Relaxed structures from a DFT study of these cases:
- As in place of one Ni atom 0.7 Å below the Si-terminated NiSi2(111) surface
- As in place of one Ni atom 3.8 Å below the Si-terminated NiSi2(111) surface

They can include metastable forms, forms that only their symmetry keeps from distorting, and reference structures, such as a clean host or a free molecule. Many lattices were held, and may come from another functional. Learned potentials proposed many of the starting structures, and made any amorphous part.

A slab (1 As, 15 Ni and 32 Si atoms), relaxed in rev-vdW-DF2 with the first 16 atoms held:
48
Lattice="7.6835 0 0 -3.8417 6.6541 0 0 0 24.5" pbc="T T F"
Si 0 2.218 5.5
Si 3.842 2.218 5.5
Si -1.921 5.545 5.5
Si 1.921 5.545 5.5
Ni 1.921 1.109 6.284
Ni 5.763 1.109 6.284
Ni 0 4.436 6.284
Ni 3.842 4.436 6.284
Si 0 0 7.068
Si 3.842 0 7.068
Si -1.921 3.327 7.068
Si 1.921 3.327 7.068
Si 1.921 1.109 8.637
Si 5.763 1.109 8.637
Si 0 4.436 8.637
Si 3.842 4.436 8.637
Ni 0 0 9.44
Ni -1.92 3.328 9.412
Ni 1.92 3.328 9.412
Ni 0 6.653 9.412
Si 0 2.225 10.232
Si 3.842 2.218 10.198
Si -1.915 5.541 10.232
Si 1.915 5.541 10.232
Si 0 0 11.816
Si -1.919 3.328 11.779
Si 1.919 3.328 11.779
Si 0 6.652 11.779
Ni 3.842 2.218 12.505
Ni 0 2.232 12.582
Ni -1.908 5.537 12.582
Ni 1.908 5.537 12.582
Si 1.934 1.116 13.358
Si 5.75 1.116 13.358
Si 3.842 4.421 13.358
Si 0 4.436 13.476
Si 3.842 2.218 14.949
Si -0.001 2.269 14.948
Si -1.877 5.52 14.949
Si 1.877 5.519 14.948
Ni 1.923 1.111 15.67
Ni 5.759 1.11 15.671
Ni 3.842 4.432 15.67
Si 0 0 16.419
Si -1.766 3.416 16.382
Si 1.765 3.417 16.382
Si 0 6.474 16.381
As 0 4.436 17.831

A slab (1 As, 15 Ni and 32 Si atoms), relaxed in rev-vdW-DF2 with the first 16 atoms held:
48
Lattice="7.6835 0 0 -3.8417 6.6541 0 0 0 24.5" pbc="T T F"
Si 0 2.218 5.5
Si 3.842 2.218 5.5
Si -1.921 5.545 5.5
Si 1.921 5.545 5.5
Ni 1.921 1.109 6.284
Ni 5.763 1.109 6.284
Ni 0 4.436 6.284
Ni 3.842 4.436 6.284
Si 0 0 7.068
Si 3.842 0 7.068
Si -1.921 3.327 7.068
Si 1.921 3.327 7.068
Si 1.921 1.109 8.637
Si 5.763 1.109 8.637
Si 0 4.436 8.637
Si 3.842 4.436 8.637
Ni 3.848 0.004 9.447
Ni 7.673 0.006 9.44
Ni 5.763 3.315 9.44
Ni 1.922 3.328 9.45
Si -1.925 5.543 10.157
Si 0.014 2.226 10.281
Si 3.833 2.226 10.281
Si 1.923 5.533 10.28
Si 3.973 0.075 11.787
Si 7.58 0.072 11.782
Si 5.774 3.199 11.782
Si 1.931 3.332 11.807
Ni 0.02 2.228 12.699
Ni 3.848 2.23 12.697
Ni 1.936 5.543 12.696
As -1.9 5.555 12.853
Si 5.777 1.117 13.522
Si 1.936 1.313 13.638
Si 0.185 4.346 13.638
Si 3.692 4.349 13.626
Si 0.014 2.226 15.167
Si 3.874 2.226 15.162
Si 1.944 5.569 15.161
Si -1.892 5.562 15.481
Ni 5.785 1.122 15.827
Ni 1.946 1.15 15.939
Ni 0.048 4.438 15.938
Ni 3.848 4.44 15.925
Si -0.01 0.033 16.662
Si 3.9 0.034 16.667
Si -1.897 3.302 16.661
Si 1.949 3.343 16.657
